Relaxed surfaces of LuTiN2 (R-3m)

Miller indices refer to the conventional cell with roughly a = 3.2 Å, c = 15.7 Å. A slab's termination, or an adsorbate's site, needn't be the most stable one. Unless it was free, the lattice is the bulk crystal's, which may come from another functional.

A (10-14) slab (4 Lu, 8 N and 4 Ti atoms), relaxed in RPBE:
16
Lattice="3.1903 0 0 0 6.41 0 0 0 22.1644" pbc="T T F"
Lu 1.595 1.637 7.66
N 0 3.397 7.663
N 0 6.343 7.725
Ti 1.595 4.893 7.911
N 1.595 1.538 9.937
N 1.595 4.93 9.862
Ti 0 0.08 9.999
Lu 0 3.194 9.981
N 0 0.108 12.227
Ti 1.595 1.567 12.165
Lu 1.595 4.863 12.184
N 0 3.126 12.302
Ti 0 3.163 14.254
N 1.595 1.713 14.439
Lu 0 0.01 14.504
N 1.595 4.66 14.501

A (10-14) slab with H added as an adsorbate (1 H, 8 Lu, 16 N and 8 Ti atoms), relaxed in RPBE with the first 16 atoms held:
33
Lattice="6.3806 0 0 0 6.41 0 0 0 22.1644" pbc="T T F"
Lu 1.595 1.637 6.41
Lu 4.785 1.637 6.41
N 0 3.397 6.413
N 3.19 3.397 6.413
N 0 6.343 6.475
N 3.19 6.343 6.475
Ti 1.595 4.893 6.661
Ti 4.785 4.893 6.661
N 1.595 4.93 8.612
N 4.785 4.93 8.612
Ti 0 0.08 8.749
Ti 3.19 0.08 8.749
N 1.595 1.538 8.687
N 4.785 1.538 8.687
Lu 0 3.194 8.731
Lu 3.19 3.194 8.731
Ti 1.595 1.538 10.934
Lu 4.785 4.886 10.942
N 0 0.114 11.001
N 3.19 0.114 11.001
Ti 4.785 1.548 10.951
N 0.009 3.124 11.037
N 3.182 3.124 11.037
Lu 1.595 4.89 10.974
N 4.785 1.742 13.038
Ti 3.209 3.144 12.976
Ti 6.362 3.144 12.976
N 1.595 1.679 13.2
N 4.785 4.552 13.168
N 1.595 4.658 13.272
Lu 3.241 6.386 13.463
Lu 6.33 6.386 13.463
H 4.785 0.038 15.023

A (10-14) slab with H added as an adsorbate (1 H, 8 Lu, 16 N and 8 Ti atoms), relaxed in RPBE with the first 16 atoms held:
33
Lattice="6.3806 0 0 0 6.41 0 0 0 22.1644" pbc="T T F"
Lu 1.595 1.637 6.41
Lu 4.785 1.637 6.41
N 0 3.397 6.413
N 3.19 3.397 6.413
N 0 6.343 6.475
N 3.19 6.343 6.475
Ti 1.595 4.893 6.661
Ti 4.785 4.893 6.661
N 1.595 4.93 8.612
N 4.785 4.93 8.612
Ti 0 0.08 8.749
Ti 3.19 0.08 8.749
N 1.595 1.538 8.687
N 4.785 1.538 8.687
Lu 0 3.194 8.731
Lu 3.19 3.194 8.731
N 0 0.115 10.935
Ti 1.573 1.542 10.939
Ti 4.808 1.542 10.939
N 3.19 0.11 10.998
N 0 3.107 11.047
Lu 1.583 4.879 10.959
Lu 4.798 4.879 10.959
N 3.19 3.136 11.051
Ti 0 3.048 12.996
Ti 3.19 3.219 13
N 1.571 1.686 13.127
N 4.809 1.686 13.127
N 1.637 4.62 13.235
N 4.743 4.62 13.235
Lu 3.19 0.032 13.315
Lu 0 6.306 13.598
H 0 0.09 15.572
